Relaxed structures: amorphous N50Si40C10 at 3.084 g/cm³

A learned potential made each cell by melting and quenching, and DFT then relaxed it at 0 K.

A cell of the glass, at a fixed density (10 C, 50 N and 40 Si atoms), relaxed in r2SCAN+rVV10:
100
Lattice="10.1531 0 0 0 10.1531 0 0 0 10.1531" pbc="T T T"
N 1.388 1.205 0.214
Si 6.167 5.126 0.291
Si 4.797 7.539 0.324
Si 7.298 8.675 0.436
Si 0.291 2.392 0.653
Si 7.454 2.525 0.711
C 1.429 10.004 0.692
Si 1.685 4.207 0.753
N 0.662 7.271 0.82
Si 0.11 8.916 0.956
Si 3.947 0.149 1.126
N 5.01 6.078 1.174
N 3.231 3.891 1.354
N 5.012 8.897 1.426
N 6.855 3.975 1.477
N 2.443 9.837 1.766
N 7.555 1.327 1.984
N 0.794 4.771 2.128
N 7.312 8.002 2.058
N 4.553 1.452 2.17
Si 3.892 5.291 2.227
N 10.056 2.143 2.311
Si 0.61 6.433 2.31
N 9.578 9.321 2.571
Si 3.66 2.892 2.655
Si 9.078 0.839 2.821
Si 5.875 8.402 2.946
Si 6.086 1.247 2.971
C 1.901 7.37 3.119
Si 0.651 3.439 3.188
Si 6.426 3.972 3.233
N 4.74 4.183 3.21
C 3.036 6.61 3.23
Si 8.61 8.03 3.189
N 9.41 6.532 3.345
Si 2.195 9.244 3.394
N 2.22 2.912 3.677
N 6.237 9.904 3.725
N 6.295 2.472 4.187
N 7.304 5.089 4.236
N 5.554 7.185 4.205
N 1.441 0.299 4.345
N 3.596 9.036 4.418
N 9.719 3.79 4.485
Si 8.963 5.345 4.547
N 8.865 0.879 4.654
Si 3.899 7.356 4.654
N 8.055 8.365 4.786
Si 2.168 1.762 4.943
Si 7.416 9.945 4.947
Si 6.124 5.882 5.185
N 3.818 1.594 5.351
Si 5.118 2.803 5.549
Si 9.387 2.455 5.553
Si 0.319 0.1 5.668
N 5.15 4.519 5.751
N 0.379 8.526 5.816
Si 3.956 10.036 5.81
N 9.261 6.093 6.113
Si 9.007 7.807 6.08
C 0.837 1.807 6.236
C 3.011 6.675 6.221
N 6.769 0.286 6.39
Si 1.722 7.954 6.747
C 5.468 9.842 6.699
N 6.255 6.39 6.869
N 8.429 2.715 6.977
C 3.255 5.675 7.144
N 2.791 9.335 7.083
N 5.562 2.528 7.208
Si 7.035 1.705 7.299
Si 5.064 5.232 7.338
N 8.182 8.247 7.519
N 9.914 0.257 7.632
Si 10.008 5.818 7.646
C 0.7 1.455 7.753
N 5.364 8.887 7.754
N 0.53 4.26 7.851
Si 6.568 7.725 7.887
N 0.918 7.14 8.089
Si 9.667 2.854 8.239
Si 2.255 4.519 8.262
Si 3.814 9.162 8.486
Si 8.779 9.51 8.523
N 3.117 2.973 8.582
Si 4.911 2.922 8.749
Si 2.301 1.418 8.923
N 8.731 5.747 8.897
C 6.761 1.099 9.005
N 5.384 4.597 8.961
N 7.138 10.068 9.366
N 3.726 0.434 9.488
N 3.4 7.769 9.49
C 7.838 5.506 9.611
Si 1.759 7.05 9.646
N 6.366 7.478 9.635
N 2.061 5.371 9.748
N 6.112 2.058 9.802
N 8.957 2.631 9.882
N 8.945 8.865 10.085

A cell of the glass, at a fixed density (10 C, 50 N and 40 Si atoms), relaxed in r2SCAN+rVV10:
100
Lattice="10.1531 0 0 0 10.1531 0 0 0 10.1531" pbc="T T T"
N 8.367 9.972 0.028
Si 3.661 5.998 0.2
Si 9.656 1.012 0.303
N 3.952 2.374 0.258
Si 3.88 9.667 0.327
N 5.591 9.088 0.363
N 6.613 2.073 0.499
Si 7.722 3.405 0.617
N 9.261 2.639 0.784
N 1.516 3.888 0.751
C 3.533 1.315 0.947
Si 3.247 3.859 0.908
Si 0.975 8.859 1.001
Si 7.208 9.411 1.247
N 2.694 8.965 1.35
Si 9.49 6.331 1.531
N 0.472 0.272 1.558
Si 0.232 3.458 1.861
N 3.561 6.683 1.881
N 2.804 1.606 1.99
C 7.752 6.574 2.071
N 0.178 7.767 2.056
N 7.073 3.696 2.24
Si 6.552 1.968 2.29
C 7.222 7.811 2.291
N 7.458 0.454 2.477
N 3.919 3.981 2.453
N 9.849 4.939 2.535
Si 1.42 1.081 2.772
Si 3.354 8.234 2.797
Si 6.986 5.179 3.124
Si 4.025 5.549 3.067
N 5.207 1.475 3.212
N 0.455 2.43 3.225
Si 4.028 2.689 3.529
N 5.56 6.028 3.593
N 4.805 8.875 3.649
Si 6.057 7.678 3.803
Si 0.257 8.169 3.763
Si 8.091 0.349 4.046
Si 9.533 5.202 4.198
C 2.093 8.247 4.238
N 2.095 0.78 4.388
N 2.951 5.539 4.415
N 8.188 2.033 4.461
N 9.457 9.497 4.498
N 7.881 5.169 4.595
N 0.094 6.678 4.612
Si 5.103 0.394 4.692
C 2.665 2.082 4.653
Si 9.827 2.506 4.812
N 4.906 3.578 4.847
Si 1.783 6.588 5.051
N 6.808 0.126 5.391
N 10.141 4.103 5.36
N 6.96 7.607 5.397
Si 2.427 9.609 5.435
C 5.338 2.37 5.624
Si 3.569 4.437 5.571
C 2.47 2.908 5.711
Si 7.133 2.022 5.846
Si 7.506 6.063 6.016
N 4.002 9.93 6.044
N 10.013 1.486 6.198
Si 9.865 9.928 6.214
Si 7.073 8.906 6.522
N 1.534 5.951 6.695
N 1.292 9.429 6.768
Si 0.071 4.986 6.854
C 2.066 2.498 7.046
N 3.747 5.437 7.041
N 6.431 5.269 7.066
N 8.841 5.936 7.229
Si 4.654 2.365 7.283
N 7.831 2.596 7.253
N 8.652 9.219 7.27
C 2.548 5.809 7.648
Si 0.387 2.248 7.703
N 5.831 8.662 7.729
Si 4.515 9.79 7.685
N 3.047 2.38 7.853
Si 7.07 3.874 7.928
Si 5.093 5.334 8.07
N 5.287 1.076 8.23
N 0.265 3.937 8.206
N 5.364 3.571 8.46
Si 1.481 9.706 8.477
N 3.213 9.518 8.838
N 0.48 1.032 8.934
C 2.353 5.886 9.022
Si 8.478 5.952 8.992
Si 8.898 8.842 8.995
N 7.765 7.508 9.286
Si 6.054 7.893 9.265
N 7.621 4.508 9.439
N 5.08 6.454 9.388
Si 5.399 2.156 9.54
N 0.497 8.644 9.461
Si 0.952 4.845 9.558
N 9.806 5.855 10.079

A cell of the glass, at a fixed density (10 C, 50 N and 40 Si atoms), relaxed in r2SCAN+rVV10:
100
Lattice="10.1531 0 0 0 10.1531 0 0 0 10.1531" pbc="T T T"
N 9.451 5.026 0.079
Si 5.749 7.204 0.166
C 0.181 0.158 0.255
N 6.68 5.687 0.323
Si 1.131 3.884 0.416
Si 3.854 2.623 0.472
N 4.446 4.188 0.758
Si 8.54 3.49 0.902
N 2.271 2.624 0.969
N 10.019 2.683 0.954
Si 4.242 9.699 1.101
Si 6.407 1.359 1.177
N 1.753 7.741 1.199
N 5.598 8.604 1.237
N 6.928 2.953 1.381
Si 6.013 4.443 1.379
N 0.245 0.022 1.491
N 4.623 1.365 1.493
Si 9.72 5.723 1.663
N 1.326 5.037 1.94
N 9.332 7.446 1.957
Si 0.331 1.671 2.273
N 7.271 0.448 2.36
C 2.076 2.26 2.423
N 8.669 4.62 2.389
Si 2.282 6.581 2.366
Si 0.656 8.474 2.384
Si 6.798 8.948 2.449
C 8.213 7.681 2.716
N 3.555 9.617 2.653
N 3.911 6.768 2.836
N 6.02 4.924 3.005
Si 3.475 1.136 3.052
Si 1.915 3.928 3.287
N 9.465 2.042 3.612
Si 7.63 5.134 3.594
N 1.288 7.127 3.605
Si 4.218 8.311 3.582
N 7.843 6.862 3.677
N 0.892 9.543 3.741
Si 7.982 1.18 3.763
N 5.898 8.504 3.823
Si 4.654 5.544 3.861
N 3.324 4.497 4.065
N 6.814 2.165 4.527
N 3.861 1.508 4.677
N 1.073 3.916 4.779
Si 1.684 8.283 4.762
Si 6.576 7.347 4.916
N 8.5 10.124 4.875
N 3.355 8.546 5.057
Si 10.139 2.671 5.188
N 7.784 4.832 5.219
Si 0.073 10.022 5.162
Si 5.464 1.55 5.442
C 5.322 6.196 5.369
Si 2.533 4.444 5.63
N 0.94 1.318 5.683
Si 7.328 3.263 5.774
N 5.721 10.096 5.883
Si 2.623 1.542 6.018
N 0.673 8.683 6.082
N 7.43 8.035 6.232
Si 7.394 9.761 6.158
Si 4.243 9.241 6.335
N 8.992 3.143 6.395
N 3.02 3.114 6.635
Si 8.947 4.966 6.562
N 2.851 5.81 6.603
C 5.987 2.64 6.942
Si 4.504 6.259 6.924
C 0.216 5.859 6.986
N 3.213 0.305 7.065
N 8.074 0.582 7.442
Si 0.413 7.623 7.389
N 4.719 8.044 7.516
Si 4.436 3.322 7.673
N 7.76 5.665 7.753
Si 7.778 7.36 7.758
Si 1.689 5.73 7.935
N 4.682 4.963 8.195
N 9.212 8.168 8.22
Si 7.184 1.912 8.307
C 5.559 8.768 8.409
N 1.756 7.422 8.48
Si 8.772 9.721 8.62
Si 3.743 0.549 8.662
C 5.401 10.066 8.801
N 3.971 2.236 8.996
C 6.73 8.18 9.056
N 0.081 0.293 9.222
N 7.895 3.266 9.196
Si 7.902 4.985 9.276
N 2.116 4.74 9.354
C 6.538 0.489 9.606
Si 3.808 5.209 9.654
N 7.458 9.413 9.703
Si 2.591 7.952 9.845
N 3.097 9.647 9.945
N 4.032 6.872 10.025

A cell of the glass, at a fixed density (10 C, 50 N and 40 Si atoms), relaxed in r2SCAN+rVV10:
100
Lattice="10.1531 0 0 0 10.1531 0 0 0 10.1531" pbc="T T T"
N 7.85 1.245 0.033
N 1.089 7.717 0.123
Si 1.51 1.705 0.272
N 4.771 0.412 0.509
N 3.497 4.7 0.542
N 6.717 8.69 0.53
C 7.599 7.445 0.571
N 3.926 8.133 0.571
N 0.632 5.008 0.676
Si 0.714 9.281 0.783
Si 6.661 5.908 0.882
Si 4.479 1.986 1.165
N 7.721 4.571 1.183
Si 5.186 9.089 1.218
N 9.184 9.626 1.293
Si 8.876 1.295 1.381
N 2.756 2.065 1.41
Si 0.942 6.545 1.439
N 0.345 1.876 1.513
Si 3.844 5.534 2.018
Si 8.547 8.108 1.98
Si 3.039 8.291 2.04
N 5.478 6.236 2.098
N 1.66 9.366 2.219
N 2.491 6.656 2.296
N 5.273 2.712 2.465
Si 6.913 3.45 2.476
N 9.862 7.114 2.5
N 7.977 2.093 2.566
Si 1.493 2.543 2.737
N 4.588 8.749 2.822
Si 5.774 7.548 3.223
N 7.381 8.294 3.194
N 3.712 4.752 3.51
N 0.076 3.195 3.736
Si 0.954 9.916 3.762
Si 8.951 2.082 3.947
Si 4.538 3.15 4.015
N 6.487 4.108 4.033
N 9.599 0.488 4.163
C 2.693 2.381 4.237
Si 10.127 6.946 4.232
C 2.293 0.908 4.46
N 1.019 5.671 4.537
Si 2.743 5.738 4.566
N 0.707 8.462 4.714
N 5.934 7.3 4.894
Si 7.533 7.968 4.886
N 8.613 6.646 5.032
Si 0.601 4.102 5.077
C 7.096 4.501 5.233
N 3.113 7.356 5.23
C 2.791 0.114 5.45
N 8.066 1.954 5.405
N 5.153 2.119 5.546
C 2.205 3.299 5.52
C 7.98 5.463 5.683
Si 8.909 0.504 5.797
N 3.018 4.562 5.817
Si 1.99 8.571 5.841
Si 4.654 7.604 5.927
Si 6.704 2.814 6.003
N 7.823 9.304 5.995
Si 4.313 0.694 6.265
N 5.036 9.227 6.545
N 10.047 4.012 6.617
N 1.988 2.582 6.743
N 9.946 0.882 7.171
N 4.554 6.444 7.174
Si 6.631 9.185 7.23
Si 8.741 4.929 7.267
Si 3.373 5.232 7.309
N 1.389 8.502 7.518
Si 0.368 2.66 7.634
N 7.066 2.681 7.779
N 3.926 1.069 7.971
Si 3.085 2.538 7.996
N 6.777 7.672 8.029
C 8.108 3.457 8.115
N 4.07 3.913 8.122
Si 0.279 9.736 8.191
N 2.179 5.806 8.494
N 6.367 0.135 8.56
Si 5.29 6.986 8.594
N 8.95 5.867 8.757
Si 2.1 7.536 8.815
N 8.947 8.961 8.771
Si 8.23 7.372 8.949
C 9.208 3.169 9.01
Si 4.56 10.025 8.992
Si 6.596 1.805 9.186
N 1.761 2.904 9.179
C 3.903 8.203 9.263
N 1.108 0.213 9.642
Si 4.79 4.262 9.601
N 5.773 5.644 9.566
Si 1.991 4.628 9.791
Si 7.776 9.766 9.815
N 5.423 2.746 10.02
Si 9.188 4.607 10.096

A cell of the glass, at a fixed density (10 C, 50 N and 40 Si atoms), relaxed in r2SCAN+rVV10:
100
Lattice="10.1531 0 0 0 10.1531 0 0 0 10.1531" pbc="T T T"
Si 0.728 3.963 0.025
Si 4.743 0.587 0.107
C 1.208 9.877 0.137
N 6.781 3.045 0.244
N 0.01 7.836 0.292
N 3.027 6.771 0.649
C 0.095 9.238 0.575
Si 2.07 1.209 0.815
N 4.672 9.132 0.821
N 7.323 9.447 0.86
N 4.153 3.914 1.001
N 1.171 2.653 1.098
N 0.686 5.374 1.062
Si 4.373 5.669 1.07
Si 1.331 6.993 1.108
N 8.844 1.457 1.341
Si 5.638 2.99 1.52
N 5.242 1.355 1.561
Si 8.791 9.923 1.58
Si 6.027 8.799 1.804
N 2.836 0.413 2.121
Si 10.061 2.269 2.186
C 6.226 6.952 2.307
N 9.19 3.695 2.55
N 7.429 6.522 2.45
Si 10.001 5.171 2.56
N 1.398 7.96 2.635
N 5.049 6.252 2.699
C 8.644 6.543 2.814
Si 4.43 0.578 2.892
N 6.168 3.555 3.06
Si 1.7 9.753 3.102
N 8.774 9.505 3.307
N 5.565 9.409 3.376
C 0.583 1.277 3.598
Si 7.83 3.47 3.583
N 1.056 5.297 3.797
N 4.269 1.718 4.135
Si 1.436 6.955 4.071
Si 8.822 7.958 4.091
N 3.619 4.419 4.214
N 7.976 1.925 4.322
Si 4.942 3.265 4.281
Si 9.188 0.679 4.43
N 1.523 2.167 4.365
Si 4.292 5.993 4.377
N 2.642 9.866 4.551
N 8.156 4.701 4.741
Si 1.883 3.936 4.814
N 2.998 7.102 4.768
N 0.156 7.761 4.966
Si 2.888 1.388 5.116
N 7.43 7.701 5.069
Si 6.194 9.089 5.064
Si 3.199 8.613 5.556
Si 7.378 5.991 5.704
Si 7.127 1.956 5.855
N 5.729 3.057 5.86
C 5.547 5.957 5.88
N 9.523 0.059 6.085
Si 9.113 4.138 6.115
N 4.777 8.791 6.093
C 6.666 0.304 6.154
N 0.666 4.09 6.205
N 2.884 3.104 6.263
Si 0.212 8.739 6.356
N 8.526 2.621 6.764
N 1.964 9.012 6.801
N 3.759 0.988 6.995
Si 4.432 2.779 6.957
N 8.415 5.409 7.021
Si 5.253 10.13 7.142
C 5.337 6.25 7.191
Si 9.381 1.252 7.42
Si 1.54 3.2 7.397
N 0.988 1.532 7.736
N 2.842 6.626 7.696
N 0.022 7.829 7.817
Si 2.328 0.379 7.935
C 4.125 6.841 7.853
Si 1.723 7.852 8.14
N 4.734 3.457 8.472
Si 8.207 4.795 8.623
N 7.525 8.327 8.589
N 4.677 7.724 8.737
N 5.661 0.307 8.841
N 8.422 0.932 8.877
Si 6.393 6.904 8.871
N 1.987 3.881 8.978
Si 9.019 7.527 9.079
Si 6.124 4.199 9.247
Si 7.244 9.849 9.235
N 9.328 3.613 9.429
C 2.213 9.208 9.364
N 8.084 6.198 9.519
Si 3.489 3.288 9.649
N 3.301 1.533 9.785
Si 8.323 2.275 10.048
N 5.607 5.713 10.019
Si 3.654 8.196 10.036

A cell of the glass, at a fixed density (10 C, 50 N and 40 Si atoms), relaxed in r2SCAN+rVV10:
100
Lattice="10.1531 0 0 0 10.1531 0 0 0 10.1531" pbc="T T T"
N 7.964 6.835 0.024
Si 4.163 9.098 0.2
N 8.669 9.591 0.548
Si 9.186 7.917 0.591
N 2.445 8.999 0.631
N 10.059 3.173 0.695
C 8.832 3.941 0.742
Si 6.098 1.512 0.837
N 4.973 7.522 0.796
N 4.893 2.817 0.962
N 4.827 0.247 1.078
Si 3.837 6.097 1.243
N 8.358 4.456 1.797
N 0.554 0.815 1.912
Si 8.815 0.446 1.966
N 7.415 1.594 2.019
Si 2.024 9.992 2.004
C 3.823 0.588 2.235
Si 0.68 2.491 2.16
N 9.908 7.536 2.207
Si 3.869 2.421 2.33
N 2.295 3.253 2.279
N 5.007 5.568 2.403
C 2.297 6.435 2.357
C 0.676 6.518 2.412
Si 5.676 7.212 2.608
N 0.333 5.394 3.026
N 7.238 7.265 2.952
Si 1.976 4.722 3.142
Si 8.636 7.966 3.45
N 4.511 8.181 3.357
N 8.585 9.702 3.423
N 5.016 2.816 3.542
Si 8.922 4.342 3.454
N 1.906 9.115 3.502
Si 6.68 1.973 3.625
N 9.932 2.912 3.591
Si 5.579 4.443 3.594
Si 2.887 7.724 3.609
Si 4.666 9.849 3.744
N 6.225 0.229 3.871
N 7.192 3.734 4.001
C 7.544 10.104 4.432
N 1.821 1.584 4.659
N 2.576 4.45 4.707
N 7.802 1.358 4.908
Si 2.106 10.084 4.922
N 5.158 5.378 5
Si 0.134 2.067 5.147
N 8.897 4.961 5.155
N 8.92 7.742 5.174
N 3.806 10.116 5.237
N 2.876 7.213 5.253
Si 2.511 2.898 5.509
Si 3.527 5.675 5.461
Si 7.52 4.102 5.741
Si 7.877 8.89 5.947
Si 9.316 6.342 6.056
C 5.977 5.013 6.191
N 1.204 9.359 6.2
N 4.006 2.602 6.329
N 6.471 8.049 6.529
Si 4.343 0.922 6.551
Si 7.466 1.279 6.599
C 1.069 3.182 6.63
N 0.79 6.411 6.603
Si 1.879 7.794 6.562
N 5.939 0.526 6.945
N 7.588 2.938 7.074
Si 4.796 3.911 7.116
Si 0.179 0.366 7.184
N 3.401 5.182 7.191
Si 6.624 6.459 7.172
Si 1.253 4.905 7.267
C 8.528 10.104 7.395
N 8.327 6.166 7.499
Si 5.697 9.1 7.683
N 0.866 2.182 7.758
N 3.507 0.392 7.985
C 2.857 7.902 8.207
C 3.915 9.119 8.381
Si 3.843 6.272 8.544
N 5.577 6.556 8.54
Si 2.158 1.216 8.629
N 5.364 3.507 8.642
Si 7.134 3.12 8.785
N 0.52 4.859 8.795
N 0.974 10.117 8.799
Si 9.071 5.859 9.072
N 6.527 8.995 9.202
Si 7.842 10.112 9.229
Si 0.845 3.294 9.381
Si 1.462 8.531 9.379
N 7.079 1.533 9.529
N 2.527 2.695 9.53
N 8.264 4.185 9.582
N 0.147 7.441 9.561
Si 4.078 3.521 9.826
Si 6.392 7.379 9.825
N 3.593 5.236 9.949
